Relaxed surfaces of LaNiO3 (R-3c)

Miller indices refer to the conventional cell with roughly a = 5.5 Å, c = 13.1 Å. A slab's termination, or an adsorbate's site, needn't be the most stable one. Unless it was free, the lattice is the bulk crystal's, which may come from another functional.

A (10-17) slab (12 La, 12 Ni and 36 O atoms, net moment 12 μB), relaxed in r2SCAN with the first 21 atoms held:
60
Lattice="5.4613 0 0 -2.7306 11.8662 0 0 0 26.7544" pbc="T T F"
Ni 0 4.808 11.639
O 3.951 0.975 11.981
O -0.289 6.675 12.074
La 2.731 6.675 12.074
O 1.221 0.509 12.166
Ni 0 8.542 12.508
O 1.51 4.709 12.851
O 0.289 10.409 12.943
La 2.731 10.409 12.943
O 4.241 4.243 13.035
Ni 2.731 0.41 13.377
O -1.51 8.443 13.72
La 0 2.277 13.812
O 2.441 2.277 13.812
O 1.221 7.977 13.904
Ni 2.731 4.144 14.246
O 4.241 0.311 14.589
La 0 6.011 14.681
O 3.02 6.011 14.681
O -1.221 11.711 14.773
Ni 2.731 7.877 15.115
O -1.041 5.535 8.129
La 0 3.481 8.745
O 2.524 3.729 8.656
O 1.05 9.377 8.935
Ni 2.875 5.431 9.108
O 4.228 1.541 9.506
La -0.042 7.369 9.479
O 2.957 7.354 9.492
O 1.403 1.25 9.604
Ni 2.577 9.187 9.951
O 1.205 5.376 10.126
La 0.06 11.221 10.228
O 2.452 11.013 10.507
O 3.9 4.894 10.558
Ni 0.007 1.034 10.739
O -1.212 9.135 10.946
La 2.708 2.854 11.108
O 0.243 2.9 11.168
O 1.54 8.616 11.444
O 1.208 4.07 15.326
La 0.008 9.754 15.383
O 2.408 9.736 15.623
O 3.957 3.58 15.773
Ni 2.715 11.63 16.077
O 0.275 1.697 16.28
O -1.182 7.879 16.284
La 2.67 1.597 16.387
O 1.495 7.31 16.705
Ni 0.172 3.494 16.814
O -0.23 5.34 17.234
La 2.776 5.283 17.262
O 1.185 11.601 17.284
O -1.547 10.99 17.529
O 1.702 3.302 17.83
Ni -0.12 7.158 17.77
La 2.769 8.912 18.055
Ni 0.065 10.596 18.267
O 0.303 8.843 18.6
O 3.751 6.973 18.721

A (01-12) slab (6 La, 6 Ni and 18 O atoms, net moment 6.9 μB), relaxed in r2SCAN with the first 10 atoms held:
30
Lattice="5.3816 0 0 0 5.4613 0 0 0 25.425" pbc="T T F"
La 2.811 0 11.653
La 0.12 2.731 11.653
O 2.811 3.02 11.653
O 0.12 5.172 11.653
O 4.05 1.221 13.366
O 1.359 1.51 13.366
Ni 0.161 0 13.569
Ni 2.851 2.731 13.569
O 4.344 3.951 13.772
O 1.653 4.241 13.772
O 0.154 0.258 7.528
O 2.845 2.472 7.528
La 2.632 0.091 7.92
La 5.323 2.64 7.92
O 1.22 3.889 9.433
O 3.911 4.302 9.433
Ni 2.767 2.742 9.634
Ni 0.076 5.45 9.634
O 1.623 1.17 9.782
O 4.314 1.56 9.782
O 0.169 0.247 15.412
O 2.86 2.484 15.412
La 2.899 0.01 15.652
La 0.208 2.72 15.652
O 1.533 4.083 17.165
O 4.224 4.109 17.165
Ni 0.2 0.012 17.37
O 1.578 1.331 17.363
O 4.269 1.399 17.363
Ni 2.891 2.719 17.37
